Relaxed crystal structures

Nb5S2 (I4/mmm), relaxed in r2SCAN+rVV10:
{"group": "I4/mmm", "cell": {"a": 3.316, "c": 21.82}, "sites": [["Nb", "2a", 0, 0, 0], ["Nb", "4e", 0, 0, 0.1549], ["Nb", "4e", 0, 0, 0.4259], ["S", "4e", 0, 0, 0.3027]]}

NbFe2 (P63/mmc), relaxed in r2SCAN+rVV10:
{"group": "P6_3/mmc", "cell": {"a": 4.872, "c": 7.928}, "sites": [["Nb", "4f", "1/3", "2/3", 0.0571], ["Fe", "2a", 0, 0, 0], ["Fe", "6h", 0.8311, 0.6622, 0.25]]}

NbMn2 (P63/mmc), relaxed in r2SCAN+rVV10:
{"group": "P6_3/mmc", "cell": {"a": 5.002, "c": 8.013}, "sites": [["Nb", "4f", "1/3", "2/3", 0.0687], ["Mn", "2a", 0, 0, 0], ["Mn", "6h", 0.8282, 0.6564, 0.25]]}

Nb2Fe3Zn (P63/mmc), relaxed in r2SCAN+rVV10:
{"group": "P6_3/mmc", "cell": {"a": 4.839, "c": 8.059}, "sites": [["Nb", "4f", "1/3", "2/3", 0.0622], ["Zn", "2a", 0, 0, 0], ["Fe", "6h", 0.8293, 0.6586, 0.25]]}

Nb2Fe3Ge (P63/mmc), relaxed in r2SCAN+rVV10:
{"group": "P6_3/mmc", "cell": {"a": 4.842, "c": 8.115}, "sites": [["Nb", "4f", "1/3", "2/3", 0.0635], ["Ge", "2a", 0, 0, 0], ["Fe", "6h", 0.8286, 0.6572, 0.25]]}

Nb4Fe7Si (P-3m1), relaxed in r2SCAN+rVV10:
{"group": "P-3m1", "cell": {"a": 4.83, "c": 7.964}, "sites": [["Nb", "2d", "1/3", "2/3", 0.0613], ["Nb", "2d", "1/3", "2/3", 0.4411], ["Si", "1a", 0, 0, 0], ["Fe", "1b", 0, 0, 0.5], ["Fe", "6i", 0.8314, 0.1686, 0.2501]]}

Nb2Mn3Ge (P63/mmc), relaxed in r2SCAN:
{"group": "P6_3/mmc", "cell": {"a": 4.981, "c": 8.208}, "sites": [["Nb", "4f", "1/3", "2/3", 0.0629], ["Ge", "2a", 0, 0, 0], ["Mn", "6h", 0.828, 0.656, 0.25]]}

Nb2Mn3Al (P63/mmc), relaxed in r2SCAN+rVV10:
{"group": "P6_3/mmc", "cell": {"a": 4.958, "c": 8.23}, "sites": [["Nb", "4f", "1/3", "2/3", 0.0652], ["Al", "2a", 0, 0, 0], ["Mn", "6h", 0.8281, 0.6562, 0.25]]}

Nb3Mn2FeSi3 (Amm2), relaxed in r2SCAN+rVV10:
{"group": "Amm2", "cell": {"a": 3.506, "b": 11.218, "c": 6.458}, "sites": [["Nb", "2b", 0.5, 0, 0.585], ["Nb", "4e", 0.5, 0.2939, 0.6976], ["Fe", "2a", 0, 0, 0.2477], ["Mn", "4d", 0, 0.125, 0.8706], ["Si", "2b", 0.5, 0, -0.0005], ["Si", "4d", 0, 0.3343, -0.007]]}

Nb3CrMn2Si3 (Amm2), relaxed in r2SCAN:
{"group": "Amm2", "cell": {"a": 3.573, "b": 11.224, "c": 6.487}, "sites": [["Nb", "2b", 0.5, 0, 0.588], ["Nb", "4e", 0.5, 0.295, 0.7121], ["Cr", "2a", 0, 0, 0.2471], ["Mn", "4d", 0, 0.1261, 0.8825], ["Si", "2b", 0.5, 0, 0.0011], ["Si", "4d", 0, 0.3347, 0.0054]]}

Nb6Mn6BeSi5 (P-62m), relaxed in r2SCAN:
{"group": "P-62m", "cell": {"a": 6.526, "c": 6.999}, "sites": [["Nb", "3f", 0.5888, 0, 0], ["Nb", "3g", 0.5911, 0, 0.5], ["Mn", "6i", 0.2446, 0, 0.2379], ["Be", "1a", 0, 0, 0], ["Si", "1b", 0, 0, 0.5], ["Si", "4h", "1/3", "2/3", 0.254]]}

Nb6Mn6BeGe5 (P-62m), relaxed in r2SCAN+rVV10:
{"group": "P-62m", "cell": {"a": 6.609, "c": 7.084}, "sites": [["Nb", "3f", 0.5907, 0, 0], ["Nb", "3g", 0.5914, 0, 0.5], ["Mn", "6i", 0.2429, 0, 0.2325], ["Be", "1a", 0, 0, 0], ["Ge", "1b", 0, 0, 0.5], ["Ge", "4h", "1/3", "2/3", 0.2543]]}
